Relaxed structures from a DFT study of Te on C's site at the coherent twin boundary on (111) in C (Fd-3m)

They can include metastable forms and reference structures, such as a clean host or a free molecule. Learned potentials proposed many of the starting structures, and made any amorphous part.

A guest at one site (C431Te), relaxed in r2SCAN:
432
Lattice="7.5515 -4.3599 0 0 8.7197 0 0 0 37.0507" pbc="T T T"
C 6.292 -2.188 1.487
C 2.52 -0.009 1.487
C 5.035 -0.009 1.49
C 1.261 2.172 1.487
C 3.779 2.172 1.486
C 6.293 2.168 1.486
C 0.001 4.346 1.484
C 2.518 4.351 1.49
C 5.033 4.351 1.487
C 1.26 6.528 1.486
C 3.774 6.532 1.486
C 0.001 8.71 1.49
C 3.777 -0.735 2.003
C 6.293 -0.737 2.003
C 0.001 1.447 2
C 2.523 1.447 1.996
C 5.035 1.444 2.003
C 1.26 3.623 2.003
C 3.776 3.624 2.003
C 6.291 3.622 1.999
C 0.001 5.794 1.992
C 2.518 5.803 2.003
C 5.03 5.807 1.996
C 1.262 7.981 1.999
C 3.778 -0.735 3.547
C 6.292 -0.736 3.546
C 2.526 1.449 3.53
C 5.034 1.443 3.545
C 0.001 1.451 3.538
C 1.261 3.624 3.546
C 3.775 3.625 3.547
C 6.288 3.617 3.534
C 0.001 5.788 3.523
C 2.519 5.802 3.545
C 5.027 5.809 3.53
C 1.265 7.977 3.534
C 1.279 0.728 4.031
C 6.274 5.088 4.031
C 0.001 7.222 4.021
C 5.035 -1.461 4.061
C 3.776 0.719 4.059
C 6.292 0.714 4.057
C 0.001 2.903 4.063
C 2.518 2.899 4.061
C 5.031 2.895 4.06
C 1.261 5.074 4.057
C 3.777 5.078 4.059
C 2.522 7.255 4.06
C 0.001 7.218 5.543
C 5.038 -1.459 5.61
C 1.276 0.724 5.555
C 3.774 0.719 5.606
C 6.289 0.718 5.604
C 0.001 2.912 5.611
C 2.515 2.901 5.61
C 5.026 2.893 5.608
C 1.264 5.078 5.604
C 3.779 5.078 5.606
C 6.277 5.084 5.555
C 2.527 7.252 5.608
C 0.001 8.671 5.859
C 6.304 -2.168 6.134
C 2.525 -0.018 6.124
C 5.029 -0.003 6.124
C 1.249 2.192 6.134
C 3.764 2.169 6.13
C 6.278 2.161 6.118
C 5.028 4.342 6.124
C 0.001 4.37 6.131
C 2.523 4.357 6.124
C 1.275 6.521 6.118
C 3.789 6.529 6.13
C 3.8 -2.188 7.683
C 6.27 -2.05 7.704
C 2.585 -0.031 7.693
C 5.015 0.019 7.675
C 6.235 2.112 7.683
C 3.753 2.172 7.683
C 1.283 2.31 7.704
C 4.968 4.329 7.693
C 0.001 4.403 7.682
C 2.538 4.379 7.675
C 1.318 6.471 7.683
Te 0.001 0.12 7.792
C 5.05 -2.904 8.22
C 3.822 -0.733 8.2
C 6.251 -0.635 8.204
C 4.988 1.416 8.197
C 2.503 1.456 8.22
C 3.731 3.627 8.2
C 1.302 3.725 8.204
C 0.001 5.817 8.208
C 2.565 5.776 8.197
C 6.037 3.44 8.293
C 1.516 7.8 8.293
C 0.001 2.086 8.418
C 5.049 -2.903 9.785
C 3.787 -0.725 9.782
C 6.256 -0.666 9.791
C 5.007 1.442 9.784
C 2.504 1.457 9.785
C 0.001 1.8 9.764
C 3.766 3.635 9.782
C 6.237 3.559 9.821
C 1.297 3.694 9.791
C 0.001 5.817 9.785
C 2.546 5.801 9.784
C 1.316 7.919 9.821
C 0.001 8.629 10.244
C 3.787 -2.177 10.298
C 6.27 -2.104 10.325
C 2.526 -0.005 10.314
C 5.013 0.023 10.31
C 6.266 2.146 10.318
C 3.766 2.183 10.298
C 1.283 2.256 10.325
C 0.001 4.385 10.299
C 2.54 4.383 10.31
C 5.027 4.355 10.314
C 1.287 6.506 10.318
C 3.78 -2.174 11.843
C 6.286 -2.158 11.847
C 0.001 -0.001 11.797
C 2.522 0.006 11.844
C 5.027 0.01 11.85
C 1.267 2.202 11.847
C 3.773 2.186 11.843
C 6.288 2.171 11.849
C 0.001 4.371 11.844
C 2.526 4.37 11.85
C 5.031 4.366 11.844
C 1.265 6.531 11.849
C 6.296 -3.626 12.333
C 1.257 0.734 12.333
C 0.001 7.267 12.347
C 2.52 -1.45 12.357
C 5.031 -1.443 12.364
C 3.774 0.734 12.362
C 6.291 0.729 12.364
C 0.001 2.919 12.358
C 2.522 2.917 12.364
C 5.033 2.91 12.357
C 1.262 5.089 12.364
C 3.779 5.094 12.362
C 6.297 -3.629 13.882
C 2.518 -1.449 13.894
C 5.033 -1.446 13.898
C 1.256 0.731 13.882
C 3.775 0.733 13.897
C 6.293 0.729 13.899
C 0.001 2.914 13.895
C 2.52 2.914 13.898
C 5.035 2.911 13.894
C 1.26 5.089 13.899
C 3.778 5.093 13.897
C 0.001 7.27 13.888
C 5.037 -2.902 14.404
C 1.258 -0.722 14.401
C 3.775 -0.721 14.41
C 6.293 -0.722 14.41
C 0.001 1.457 14.4
C 2.516 1.458 14.404
C 5.034 1.458 14.409
C 1.26 3.638 14.41
C 3.778 3.639 14.41
C 6.295 3.638 14.401
C 0.001 5.817 14.407
C 2.519 5.818 14.409
C 5.037 -2.903 15.944
C 1.259 -0.722 15.942
C 3.776 -0.723 15.947
C 6.294 -0.723 15.947
C 0.001 1.456 15.942
C 2.516 1.456 15.944
C 5.035 1.457 15.946
C 1.259 3.637 15.947
C 3.777 3.637 15.947
C 6.294 3.637 15.942
C 0.001 5.817 15.946
C 2.518 5.817 15.946
C 3.777 -2.177 16.458
C 6.294 -2.177 16.457
C 0.001 0.004 16.456
C 2.517 0.004 16.458
C 5.035 0.003 16.459
C 1.259 2.183 16.457
C 3.776 2.183 16.458
C 6.294 2.184 16.457
C 0.001 4.363 16.459
C 2.518 4.363 16.459
C 5.036 4.363 16.458
C 1.259 6.544 16.457
C 3.777 -2.178 17.996
C 6.294 -2.178 17.996
C 0.001 0.003 17.995
C 2.517 0.003 17.996
C 5.035 0.003 17.997
C 1.259 2.182 17.996
C 3.776 2.182 17.996
C 6.294 2.183 17.996
C 0.001 4.363 17.997
C 2.518 4.362 17.997
C 5.036 4.362 17.996
C 1.259 6.543 17.996
C 6.294 -3.631 18.509
C 2.518 -1.451 18.509
C 5.035 -1.451 18.509
C 1.259 0.729 18.509
C 3.776 0.729 18.509
C 6.294 0.729 18.509
C 0.001 2.909 18.509
C 2.518 2.909 18.509
C 5.035 2.909 18.509
C 1.259 5.089 18.509
C 3.777 5.089 18.509
C 0.001 7.269 18.509
C 6.294 -3.632 20.048
C 2.518 -1.452 20.048
C 5.035 -1.452 20.048
C 1.259 0.728 20.048
C 3.776 0.728 20.048
C 6.294 0.728 20.048
C 0.001 2.908 20.048
C 2.518 2.908 20.048
C 5.035 2.908 20.048
C 1.259 5.088 20.048
C 3.777 5.088 20.048
C 0.001 7.268 20.048
C 5.035 -2.906 20.56
C 1.259 -0.726 20.56
C 3.776 -0.726 20.56
C 6.294 -0.726 20.56
C 0.001 1.454 20.56
C 2.518 1.454 20.56
C 5.035 1.454 20.56
C 1.259 3.634 20.56
C 3.776 3.634 20.56
C 6.294 3.634 20.56
C 0.001 5.814 20.56
C 2.518 5.814 20.56
C 5.035 -2.906 22.099
C 1.259 -0.727 22.099
C 3.776 -0.727 22.099
C 6.294 -0.727 22.099
C 0.001 1.453 22.099
C 2.518 1.453 22.099
C 5.035 1.453 22.099
C 1.259 3.633 22.099
C 3.776 3.633 22.099
C 6.294 3.633 22.099
C 0.001 5.813 22.099
C 2.518 5.813 22.099
C 3.776 -2.18 22.612
C 6.294 -2.18 22.612
C 0.001 0 22.612
C 2.518 0 22.612
C 5.035 0 22.612
C 1.259 2.18 22.612
C 3.776 2.18 22.612
C 6.294 2.18 22.612
C 0.001 4.36 22.612
C 2.518 4.36 22.612
C 5.035 4.36 22.612
C 1.259 6.54 22.612
C 3.776 -2.181 24.15
C 6.294 -2.181 24.15
C 0.001 -0.001 24.15
C 2.518 -0.001 24.15
C 5.035 -0.001 24.15
C 1.259 2.179 24.15
C 3.776 2.179 24.15
C 6.294 2.179 24.15
C 0.001 4.359 24.15
C 2.518 4.359 24.15
C 5.035 4.359 24.15
C 1.259 6.539 24.15
C 5.035 -1.455 24.663
C 1.259 0.725 24.663
C 3.776 0.725 24.663
C 6.294 0.725 24.663
C 0.001 2.905 24.663
C 2.518 2.905 24.663
C 5.035 2.905 24.663
C 1.259 5.085 24.663
C 3.776 5.085 24.663
C 6.294 5.085 24.663
C 0.001 7.265 24.663
C 2.518 7.265 24.663
C 5.035 -1.456 26.2
C 1.259 0.724 26.2
C 3.776 0.724 26.2
C 6.294 0.724 26.2
C 0.001 2.904 26.2
C 2.518 2.904 26.2
C 5.035 2.904 26.2
C 1.259 5.084 26.2
C 3.776 5.084 26.2
C 6.294 5.084 26.2
C 0.001 7.264 26.2
C 2.518 7.264 26.2
C 3.776 -0.729 26.717
C 6.294 -0.729 26.717
C 0.001 1.451 26.717
C 2.518 1.451 26.717
C 5.035 1.451 26.717
C 1.259 3.631 26.717
C 3.776 3.631 26.717
C 6.294 3.631 26.717
C 0.001 5.811 26.717
C 2.518 5.811 26.717
C 5.035 5.811 26.717
C 1.259 7.99 26.717
C 3.776 -0.73 28.279
C 6.294 -0.73 28.279
C 0.001 1.45 28.279
C 2.518 1.45 28.279
C 5.035 1.45 28.279
C 1.259 3.63 28.279
C 3.776 3.63 28.279
C 6.294 3.63 28.279
C 0.001 5.809 28.279
C 2.518 5.809 28.279
C 5.035 5.809 28.279
C 1.259 7.989 28.279
C 5.035 -1.457 28.796
C 1.259 0.723 28.796
C 3.776 0.723 28.796
C 6.294 0.723 28.796
C 0.001 2.903 28.796
C 2.518 2.903 28.796
C 5.035 2.903 28.796
C 1.259 5.083 28.796
C 3.776 5.083 28.796
C 6.294 5.083 28.796
C 0.001 7.262 28.796
C 2.518 7.263 28.796
C 5.035 -1.458 30.333
C 1.259 0.722 30.333
C 3.776 0.722 30.333
C 6.294 0.722 30.333
C 0.001 2.902 30.333
C 2.518 2.902 30.333
C 5.035 2.902 30.333
C 1.259 5.082 30.333
C 3.776 5.082 30.333
C 6.294 5.082 30.333
C 0.001 7.262 30.333
C 2.518 7.262 30.333
C 6.294 -2.185 30.846
C 2.518 -0.005 30.846
C 5.035 -0.005 30.846
C 1.259 2.175 30.846
C 3.776 2.175 30.846
C 6.294 2.175 30.846
C 0.001 4.355 30.846
C 2.518 4.355 30.846
C 5.035 4.355 30.846
C 1.259 6.535 30.846
C 3.776 6.535 30.846
C 0.001 8.715 30.846
C 6.294 -2.186 32.384
C 2.518 -0.006 32.384
C 5.035 -0.006 32.384
C 1.259 2.174 32.384
C 3.776 2.174 32.384
C 6.294 2.174 32.384
C 0.001 4.354 32.384
C 2.518 4.354 32.384
C 5.035 4.354 32.384
C 1.259 6.534 32.384
C 3.776 6.534 32.384
C 0.001 8.714 32.384
C 3.776 -0.733 32.897
C 6.294 -0.733 32.897
C 0.001 1.447 32.897
C 2.518 1.447 32.897
C 5.035 1.447 32.897
C 1.259 3.627 32.897
C 3.776 3.627 32.897
C 6.294 3.627 32.897
C 0.001 5.807 32.897
C 2.518 5.807 32.897
C 5.035 5.807 32.897
C 1.259 7.987 32.897
C 3.776 -0.734 34.435
C 6.294 -0.734 34.435
C 0.001 1.446 34.435
C 2.518 1.446 34.436
C 5.035 1.446 34.435
C 1.259 3.626 34.435
C 3.776 3.626 34.435
C 6.294 3.626 34.435
C 0.001 5.806 34.436
C 2.518 5.806 34.435
C 5.035 5.806 34.436
C 1.259 7.986 34.435
C 5.035 -1.461 34.948
C 1.259 0.719 34.949
C 3.777 0.719 34.948
C 6.294 0.719 34.948
C 0.001 2.898 34.947
C 2.518 2.899 34.948
C 5.035 2.899 34.948
C 1.259 5.079 34.948
C 3.776 5.079 34.948
C 6.294 5.079 34.949
C 0.001 7.259 34.948
C 2.518 7.259 34.948
C 5.035 -1.461 36.487
C 1.26 0.718 36.488
C 3.777 0.719 36.487
C 6.294 0.717 36.486
C 0.001 2.897 36.485
C 2.518 2.899 36.487
C 5.035 2.898 36.486
C 1.259 5.077 36.486
C 3.776 5.079 36.487
C 6.293 5.078 36.488
C 0.001 7.258 36.487
C 2.518 7.258 36.486
C 6.293 -2.188 36.999
C 2.519 -0.008 36.999
C 5.035 -0.009 37.001
C 1.26 2.172 36.999
C 3.778 2.172 36.999
C 6.293 2.17 36.999
C 0.001 4.348 36.998
C 2.518 4.351 37.001
C 5.034 4.351 36.999
C 1.26 6.53 36.999
C 3.775 6.532 36.999
C 0.001 8.711 37.001

A guest at one site (C431Te), relaxed in r2SCAN:
432
Lattice="7.5515 -4.3599 0 0 8.7197 0 0 0 37.0507" pbc="T T T"
C 7.544 -4.356 1.491
C 3.764 -2.174 1.485
C 6.283 -2.174 1.487
C 2.511 0.005 1.488
C 5.027 0.004 1.491
C 7.544 0.001 1.487
C 1.253 2.185 1.488
C 3.771 2.185 1.487
C 6.285 2.182 1.488
C 2.509 4.364 1.491
C 5.024 4.365 1.487
C 1.251 6.542 1.488
C 5.018 -2.898 1.993
C 7.543 -2.899 2
C 1.253 -0.724 2.001
C 3.768 -0.722 2.004
C 6.285 -0.722 2.004
C 2.515 1.46 1.997
C 5.027 1.457 2.004
C 7.544 1.451 1.997
C 1.252 3.637 2.004
C 3.768 3.637 2.004
C 6.282 3.636 2
C 2.509 5.817 2.004
C 5.013 -2.895 3.524
C 7.541 -2.895 3.535
C 1.257 -0.726 3.539
C 3.769 -0.722 3.547
C 6.285 -0.721 3.546
C 7.545 1.447 3.531
C 2.519 1.462 3.531
C 5.027 1.456 3.548
C 1.252 3.638 3.548
C 3.766 3.637 3.546
C 6.277 3.635 3.535
C 2.509 5.816 3.547
C 6.255 -3.612 4.022
C 1.27 0.742 4.032
C 7.543 2.888 4.032
C 2.514 -1.452 4.064
C 5.025 -1.446 4.058
C 7.544 -1.444 4.061
C 3.77 0.73 4.062
C 6.287 0.73 4.06
C 2.51 2.909 4.06
C 5.022 2.908 4.061
C 1.252 5.09 4.062
C 3.765 5.09 4.058
C 6.252 -3.61 5.544
C 2.523 -1.457 5.612
C 5.03 -1.446 5.604
C 7.545 -1.439 5.609
C 1.265 0.741 5.556
C 3.77 0.726 5.611
C 6.288 0.732 5.607
C 2.509 2.907 5.607
C 5.018 2.905 5.609
C 7.542 2.893 5.556
C 1.256 5.091 5.611
C 3.766 5.086 5.604
C 7.51 -4.336 5.86
C 3.785 -2.186 6.132
C 6.285 -2.158 6.119
C 2.524 -0.016 6.135
C 5.035 0.005 6.125
C 7.549 0.016 6.131
C 1.248 2.194 6.125
C 3.761 2.173 6.131
C 6.275 2.182 6.125
C 2.512 4.356 6.125
C 5.011 4.355 6.119
C 1.275 6.541 6.135
C 3.814 -2.202 7.683
C 6.264 -2.096 7.684
C 2.642 -0.046 7.704
C 5.062 0.007 7.676
C 6.233 2.136 7.694
C 3.758 2.162 7.684
C 1.266 2.253 7.694
C 2.524 4.332 7.676
C 4.947 4.343 7.684
C 0.006 4.383 7.684
C 1.36 6.454 7.704
Te 0.105 -0.061 7.793
C 5.039 -2.91 8.209
C 3.877 -0.736 8.205
C 6.285 -0.668 8.198
C 2.513 1.438 8.221
C 5.007 1.416 8.201
C 3.721 3.61 8.198
C 1.277 3.675 8.201
C 2.576 5.729 8.205
C 0.011 5.824 8.221
C 7.513 -2.588 8.294
C 5.998 3.506 8.294
C 1.807 -1.044 8.419
C 5.038 -2.909 9.786
C 7.516 -2.821 9.822
C 1.56 -0.901 9.765
C 3.848 -0.725 9.792
C 6.298 -0.697 9.785
C 2.514 1.438 9.786
C 5.032 1.442 9.783
C 1.266 3.64 9.783
C 3.752 3.613 9.785
C 6.201 3.62 9.822
C 2.552 5.749 9.792
C 0.011 5.823 9.786
C 7.474 -4.315 10.245
C 3.798 -2.193 10.3
C 6.278 -2.14 10.319
C 2.596 -0.018 10.326
C 5.066 0.006 10.311
C 1.259 2.188 10.315
C 3.773 2.168 10.299
C 6.286 2.175 10.315
C 2.527 4.328 10.311
C 0.009 4.367 10.299
C 4.992 4.352 10.319
C 1.313 6.48 10.326
C 3.786 -2.187 11.844
C 0 0 11.798
C 2.541 -0.005 11.848
C 1.267 2.18 11.845
C 3.78 2.173 11.844
C 6.297 2.172 11.845
C 0.008 4.359 11.844
C 1.275 6.521 11.848
C 6.289 -2.171 11.85
C 5.048 0.001 11.851
C 2.523 4.347 11.851
C 5.024 4.358 11.85
C 6.294 -3.634 12.348
C 1.264 0.72 12.334
C 0.008 7.264 12.334
C 2.529 -1.461 12.358
C 5.039 -1.453 12.365
C 3.788 0.724 12.365
C 6.301 0.724 12.363
C 0.004 2.906 12.357
C 2.523 2.9 12.363
C 5.037 2.902 12.357
C 1.267 5.077 12.365
C 3.777 5.082 12.365
C 6.296 -3.636 13.889
C 2.524 -1.458 13.896
C 5.038 -1.455 13.9
C 1.261 0.721 13.883
C 3.784 0.724 13.899
C 6.3 0.724 13.898
C 0.005 2.904 13.895
C 2.522 2.901 13.898
C 5.039 2.903 13.895
C 1.264 5.08 13.899
C 3.778 5.084 13.9
C 0.006 7.266 13.883
C 5.038 -2.909 14.408
C 1.263 -0.73 14.401
C 3.781 -0.729 14.411
C 6.298 -0.729 14.41
C 0.004 1.449 14.402
C 2.521 1.448 14.405
C 5.04 1.451 14.411
C 1.263 3.628 14.411
C 3.78 3.629 14.41
C 6.298 3.631 14.402
C 0.006 5.812 14.405
C 2.521 5.809 14.411
C 5.038 -2.909 15.946
C 1.262 -0.729 15.943
C 3.779 -0.729 15.948
C 6.297 -0.729 15.947
C 0.004 1.45 15.943
C 2.52 1.449 15.945
C 5.039 1.451 15.948
C 1.262 3.629 15.948
C 3.78 3.63 15.947
C 6.297 3.631 15.943
C 0.004 5.812 15.945
C 2.521 5.811 15.948
C 3.779 -2.183 16.46
C 6.297 -2.183 16.458
C 0.004 -0.003 16.457
C 2.52 -0.003 16.458
C 5.038 -0.002 16.46
C 1.262 2.176 16.458
C 3.779 2.177 16.459
C 6.297 2.178 16.458
C 0.004 4.358 16.459
C 2.521 4.357 16.46
C 5.038 4.357 16.458
C 1.262 6.538 16.458
C 3.778 -2.182 17.998
C 6.296 -2.182 17.997
C 0.003 -0.002 17.996
C 2.519 -0.002 17.997
C 5.037 -0.002 17.998
C 1.261 2.177 17.997
C 3.778 2.177 17.997
C 6.296 2.178 17.997
C 0.003 4.358 17.997
C 2.52 4.358 17.998
C 5.037 4.358 17.997
C 1.261 6.538 17.997
C 6.295 -3.635 18.51
C 2.519 -1.455 18.51
C 5.037 -1.455 18.51
C 1.261 0.724 18.51
C 3.778 0.725 18.51
C 6.295 0.725 18.51
C 0.002 2.905 18.51
C 2.519 2.904 18.51
C 5.037 2.905 18.51
C 1.261 5.085 18.51
C 3.778 5.084 18.51
C 0.002 7.265 18.51
C 6.294 -3.635 20.048
C 2.519 -1.455 20.049
C 5.036 -1.455 20.049
C 1.26 0.725 20.049
C 3.777 0.725 20.049
C 6.294 0.725 20.049
C 0.001 2.905 20.049
C 2.518 2.905 20.049
C 5.036 2.905 20.049
C 1.26 5.085 20.049
C 3.777 5.085 20.049
C 0.001 7.265 20.049
C 5.036 -2.908 20.561
C 1.26 -0.728 20.561
C 3.777 -0.728 20.561
C 6.294 -0.728 20.561
C 0.001 1.452 20.561
C 2.518 1.452 20.561
C 5.035 1.452 20.561
C 1.26 3.632 20.561
C 3.777 3.632 20.561
C 6.294 3.632 20.561
C 0.001 5.812 20.561
C 2.518 5.812 20.561
C 5.035 -2.907 22.1
C 1.259 -0.727 22.1
C 3.776 -0.727 22.1
C 6.293 -0.727 22.1
C 0 1.452 22.1
C 2.517 1.452 22.1
C 5.035 1.452 22.1
C 1.259 3.632 22.1
C 3.776 3.632 22.1
C 6.293 3.632 22.1
C 0 5.812 22.1
C 2.518 5.812 22.1
C 3.776 -2.181 22.613
C 6.293 -2.181 22.613
C 0 -0.001 22.613
C 2.517 -0.001 22.613
C 5.034 -0.001 22.613
C 1.259 2.179 22.613
C 3.776 2.179 22.613
C 6.293 2.179 22.613
C 0 4.359 22.613
C 2.517 4.359 22.613
C 5.034 4.359 22.613
C 1.259 6.539 22.613
C 7.551 -4.36 24.151
C 3.775 -2.18 24.151
C 6.292 -2.18 24.151
C 2.516 0 24.151
C 5.034 0 24.151
C 7.551 0 24.151
C 1.258 2.18 24.151
C 3.775 2.18 24.151
C 6.292 2.18 24.151
C 2.516 4.36 24.151
C 5.034 4.36 24.151
C 1.258 6.54 24.151
C 6.292 -3.633 24.664
C 2.516 -1.453 24.664
C 5.033 -1.453 24.664
C 7.55 -1.453 24.664
C 1.258 0.727 24.664
C 3.775 0.727 24.664
C 6.292 0.727 24.664
C 2.516 2.907 24.664
C 5.033 2.907 24.664
C 7.55 2.907 24.664
C 1.258 5.086 24.664
C 3.775 5.086 24.664
C 6.291 -3.633 26.201
C 2.515 -1.453 26.201
C 5.032 -1.453 26.201
C 7.55 -1.453 26.201
C 1.257 0.727 26.201
C 3.774 0.727 26.201
C 6.291 0.727 26.201
C 2.515 2.907 26.201
C 5.032 2.907 26.201
C 7.55 2.907 26.201
C 1.257 5.087 26.201
C 3.774 5.087 26.201
C 5.032 -2.906 26.717
C 7.549 -2.906 26.717
C 1.256 -0.726 26.717
C 3.774 -0.726 26.717
C 6.291 -0.726 26.717
C 2.515 1.454 26.717
C 5.032 1.454 26.717
C 7.549 1.454 26.717
C 1.256 3.634 26.717
C 3.774 3.634 26.717
C 6.291 3.634 26.717
C 2.515 5.814 26.717
C 5.031 -2.905 28.28
C 7.548 -2.905 28.28
C 1.256 -0.726 28.28
C 3.773 -0.726 28.28
C 6.29 -0.726 28.28
C 2.514 1.454 28.28
C 5.031 1.454 28.28
C 7.548 1.454 28.28
C 1.256 3.634 28.28
C 3.773 3.634 28.28
C 6.29 3.634 28.28
C 2.514 5.814 28.28
C 6.29 -3.632 28.796
C 2.514 -1.452 28.796
C 5.031 -1.452 28.796
C 7.548 -1.452 28.797
C 1.255 0.728 28.796
C 3.772 0.728 28.796
C 6.29 0.728 28.796
C 2.514 2.908 28.796
C 5.031 2.908 28.797
C 7.548 2.908 28.796
C 1.255 5.088 28.796
C 3.772 5.088 28.796
C 6.289 -3.631 30.334
C 2.513 -1.452 30.334
C 5.03 -1.452 30.334
C 7.547 -1.452 30.334
C 1.254 0.728 30.334
C 3.772 0.728 30.334
C 6.289 0.728 30.334
C 2.513 2.908 30.334
C 5.03 2.908 30.334
C 7.547 2.908 30.334
C 1.254 5.088 30.334
C 3.772 5.088 30.334
C 7.547 -4.358 30.847
C 3.771 -2.178 30.847
C 6.289 -2.178 30.847
C 2.513 0.002 30.847
C 5.03 0.002 30.847
C 7.547 0.002 30.847
C 1.254 2.182 30.847
C 3.771 2.182 30.847
C 6.289 2.182 30.847
C 2.513 4.362 30.847
C 5.03 4.362 30.847
C 1.254 6.542 30.847
C 7.546 -4.357 32.385
C 3.771 -2.178 32.385
C 6.288 -2.178 32.385
C 2.512 0.002 32.385
C 5.029 0.002 32.385
C 7.546 0.002 32.385
C 1.254 2.182 32.385
C 3.771 2.182 32.385
C 6.288 2.182 32.385
C 2.512 4.362 32.385
C 5.029 4.362 32.385
C 1.253 6.542 32.385
C 5.029 -2.904 32.898
C 7.546 -2.904 32.898
C 1.253 -0.724 32.898
C 3.77 -0.724 32.898
C 6.288 -0.724 32.898
C 2.512 1.456 32.898
C 5.029 1.456 32.898
C 7.546 1.456 32.898
C 1.253 3.636 32.898
C 3.77 3.636 32.898
C 6.288 3.636 32.898
C 2.512 5.816 32.898
C 5.028 -2.904 34.437
C 7.545 -2.904 34.436
C 1.252 -0.724 34.436
C 3.77 -0.724 34.436
C 6.287 -0.724 34.436
C 2.511 1.456 34.437
C 5.028 1.456 34.436
C 7.545 1.456 34.437
C 1.253 3.636 34.436
C 3.77 3.636 34.436
C 6.287 3.636 34.436
C 2.511 5.816 34.436
C 6.287 -3.63 34.949
C 7.545 -1.45 34.949
C 2.51 -1.45 34.948
C 5.028 -1.45 34.949
C 1.252 0.73 34.949
C 3.77 0.73 34.949
C 6.287 0.729 34.949
C 2.511 2.91 34.949
C 5.028 2.91 34.949
C 7.545 2.91 34.949
C 1.252 5.089 34.949
C 3.769 5.09 34.949
C 6.286 -3.63 36.488
C 7.545 -1.45 36.487
C 2.51 -1.449 36.486
C 5.027 -1.449 36.487
C 1.252 0.73 36.489
C 3.769 0.73 36.488
C 6.286 0.729 36.488
C 2.511 2.91 36.488
C 5.028 2.91 36.487
C 7.545 2.91 36.489
C 1.252 5.089 36.488
C 3.768 5.09 36.487
C 7.544 -4.356 37.002
C 3.766 -2.175 36.999
C 6.285 -2.175 37
C 2.511 0.004 37
C 5.027 0.004 37.002
C 7.545 0.002 37
C 1.252 2.184 37
C 3.77 2.184 37
C 6.286 2.183 37
C 2.51 4.363 37.002
C 5.026 4.363 37
C 1.252 6.543 37
